Relaxed surfaces of NiCuSn2 (P-3m1)

Miller indices refer to the conventional cell with roughly a = 4.1 Å, c = 5.0 Å. A slab's termination, or an adsorbate's site, needn't be the most stable one. Unless it was free, the lattice is the bulk crystal's, which may come from another functional.

A (10-10) slab (5 Cu, 5 Ni and 10 Sn atoms), relaxed in r2SCAN:
20
Lattice="4.0206 0 0 0 5.0601 0 0 0 30.5292" pbc="T T F"
Sn 0 3.847 7.3
Cu 2.01 2.48 8.336
Ni 2.01 4.993 8.349
Sn 0 1.175 9.39
Sn 2.01 3.89 10.649
Ni 0 0.027 11.781
Cu 0 2.517 11.763
Sn 2.01 1.191 12.962
Sn 0 3.888 14.092
Ni 2.01 0 15.265
Cu 2.01 2.53 15.265
Sn 0 1.172 16.437
Sn 2.01 3.869 17.567
Ni 0 5.033 18.749
Cu 0 2.543 18.766
Sn 2.01 1.17 19.88
Sn 0 3.885 21.139
Ni 2.01 0.067 22.18
Cu 2.01 2.58 22.194
Sn 0 1.213 23.229

A (01-11) slab (10 Cu, 10 Ni and 20 Sn atoms), relaxed in r2SCAN:
40
Lattice="6.463 0 0 2.5012 7.6424 0 0 0 28.6223" pbc="T T F"
Cu 4.658 6.932 7.656
Sn 7.012 6.21 8.165
Sn 5.586 2.369 8.398
Ni 0.096 0.003 8.655
Ni 7.673 3.812 8.708
Sn 2.274 1.552 8.824
Sn 3.376 5.068 8.83
Cu 4.486 0.602 10.006
Cu 5.707 4.518 9.993
Sn 1.545 3.73 11.215
Sn 2.84 7.529 11.167
Ni 2.495 1.308 11.417
Ni 3.731 5.114 11.421
Sn 4.681 2.694 11.696
Sn 5.932 6.52 11.716
Cu 6.982 1.931 12.905
Cu 8.24 5.779 12.905
Sn 2.841 1.184 13.996
Sn 4.092 5.007 14
Ni 5.002 2.596 14.294
Ni 6.254 6.412 14.328
Sn 5.913 0.182 14.627
Sn 7.164 4.001 14.623
Cu 3.016 3.228 15.717
Cu 4.273 7.077 15.717
Sn 5.323 2.488 16.907
Sn 6.574 6.314 16.926
Ni 6.259 0.058 17.206
Ni 7.524 3.894 17.201
Sn 3.247 5.278 17.407
Sn 1.953 1.479 17.455
Cu 4.268 0.763 18.616
Cu 5.549 4.49 18.629
Sn 1.416 3.94 19.793
Sn 2.518 7.456 19.798
Ni 3.582 5.196 19.914
Ni 2.195 1.362 19.967
Sn 5.669 6.639 20.224
Sn 4.244 2.798 20.457
Cu 6.597 2.076 20.966

A (02-21) slab (14 Cu, 14 Ni and 28 Sn atoms), relaxed in r2SCAN:
56
Lattice="8.0412 0 0 -2.0103 10.7025 0 0 0 25.8039" pbc="T T F"
Sn -0.028 9.165 7.41
Sn 4.046 9.169 7.413
Cu 0 2.358 7.695
Ni 6.031 10.663 8.034
Ni 2.008 10.534 8.07
Sn 2.166 1.427 8.648
Sn 5.873 1.426 8.643
Cu 2.015 8.222 8.844
Sn 0.005 4.599 8.856
Cu 6.026 8.294 8.879
Sn 4.015 4.472 8.955
Ni 2.022 5.9 9.68
Ni 6.02 5.912 9.655
Sn -0.005 7.409 10.282
Sn 4.025 7.406 10.313
Cu 1.997 3.492 10.381
Cu 6.045 3.497 10.367
Sn 6.024 10.415 10.547
Sn 2.015 10.333 10.6
Ni 2.022 1.159 11.271
Ni 6.018 1.164 11.266
Sn -0.005 2.664 11.956
Sn 4.025 2.67 11.956
Cu -0.024 9.443 12.064
Cu 4.043 9.439 12.074
Sn 2.02 5.527 12.187
Sn 6.023 5.533 12.169
Ni 0.002 7.041 12.875
Ni 4.019 7.06 12.929
Sn 2.001 8.574 13.617
Sn 6.039 8.568 13.634
Cu -0.022 4.662 13.73
Cu 4.044 4.658 13.74
Sn 2.006 0.729 13.848
Sn 6.036 0.734 13.848
Ni 0.013 2.235 14.538
Ni 4.009 2.239 14.533
Sn 2.006 3.768 15.204
Sn 6.037 3.686 15.257
Cu 2.023 10.609 15.422
Cu 6.017 10.604 15.437
Sn -0.005 6.695 15.491
Sn 4.026 6.692 15.522
Ni 1.999 8.201 16.124
Ni 6.042 8.189 16.149
Sn 0.005 9.629 16.849
Cu 6.036 5.807 16.924
Sn 4.015 9.502 16.948
Cu 2.006 5.879 16.96
Sn 0.158 1.973 17.161
Sn 3.865 1.971 17.156
Ni 2.012 3.567 17.734
Ni 6.031 3.438 17.77
Cu 6.031 1.04 18.109
Sn -0.025 4.932 18.391
Sn 4.049 4.936 18.394

A (01-12) slab (7 Cu, 7 Ni and 14 Sn atoms), relaxed in r2SCAN:
28
Lattice="4.0206 0 0 0 8.6082 0 0 0 27.1053" pbc="T T F"
Sn 2.01 1.626 7.129
Ni 0 0.042 7.472
Cu 2.01 4.337 7.56
Sn 2.01 6.968 7.573
Sn 0 4.445 9.218
Cu 0 7.106 9.438
Ni 2.01 2.79 9.476
Sn 0 1.176 9.722
Sn 2.01 7.265 11.197
Cu 2.01 1.328 11.524
Ni 0 5.632 11.509
Sn 2.01 3.998 11.779
Sn 0 1.467 13.304
Cu 0 4.146 13.553
Ni 2.01 8.451 13.553
Sn 0 6.826 13.801
Sn 2.01 4.295 15.327
Ni 0 2.661 15.596
Cu 2.01 6.965 15.581
Sn 2.01 1.028 15.908
Sn 0 7.117 17.383
Ni 2.01 5.503 17.63
Cu 0 1.187 17.668
Sn 0 3.848 17.887
Sn 2.01 1.325 19.532
Cu 2.01 3.956 19.546
Ni 0 8.251 19.633
Sn 2.01 6.667 19.976

A (01-11) slab (15 Cu, 15 Ni and 30 Sn atoms), relaxed in r2SCAN with the first 27 atoms held:
60
Lattice="6.463 0 0 -2.7112 11.4635 0 0 0 28.6223" pbc="T T F"
Ni 2.501 1.297 11.443
Ni 3.752 5.118 11.443
Ni -1.461 8.939 11.443
Sn 4.676 2.7 11.73
Sn -0.537 6.521 11.73
Sn 0.714 10.343 11.73
Cu 0.52 1.945 12.877
Cu 1.771 5.766 12.877
Cu 3.022 9.587 12.877
Sn 2.828 1.19 14.024
Sn 4.079 5.011 14.024
Sn -1.134 8.832 14.024
Ni 5.002 2.593 14.311
Ni -0.21 6.414 14.311
Ni 1.041 10.236 14.311
Sn 5.926 0.176 14.598
Sn 0.714 3.997 14.598
Sn 1.964 7.818 14.598
Cu 3.022 3.242 15.745
Cu 4.272 7.063 15.745
Cu -0.94 10.884 15.745
Sn 5.329 2.486 16.892
Sn 0.117 6.307 16.892
Sn 1.367 10.129 16.892
Ni 6.253 0.069 17.18
Ni 1.041 3.89 17.18
Ni 2.291 7.711 17.18
Cu 4.6 6.852 7.585
Cu -0.484 10.835 7.625
Sn 0.487 6.233 8.227
Sn 1.826 9.969 8.171
Sn 5.525 2.388 8.405
Ni 0.108 0.053 8.64
Ni 1.168 3.811 8.7
Ni 2.573 7.573 8.669
Sn 2.282 1.588 8.849
Sn 3.355 5.023 8.851
Sn -1.772 9.052 8.881
Cu 4.48 0.589 10.009
Cu -0.763 4.513 10.019
Cu 0.564 8.3 10.015
Sn 1.556 3.721 11.205
Sn 2.837 7.526 11.188
Sn -2.379 11.364 11.166
Sn -1.932 9.09 17.436
Sn 1.975 1.464 17.484
Sn 3.245 5.291 17.483
Cu 4.276 0.67 18.618
Cu -0.861 4.525 18.646
Cu 0.338 8.383 18.654
Cu 2.455 9.76 19.19
Sn 1.44 3.805 19.741
Sn 0.161 0.282 19.885
Sn 2.484 7.295 19.908
Ni 2.361 1.447 20.012
Ni 3.634 5.089 20.009
Ni -1.816 9.001 19.958
Sn 4.547 2.706 20.29
Sn -0.799 6.667 20.272
Sn 0.233 10.455 20.46
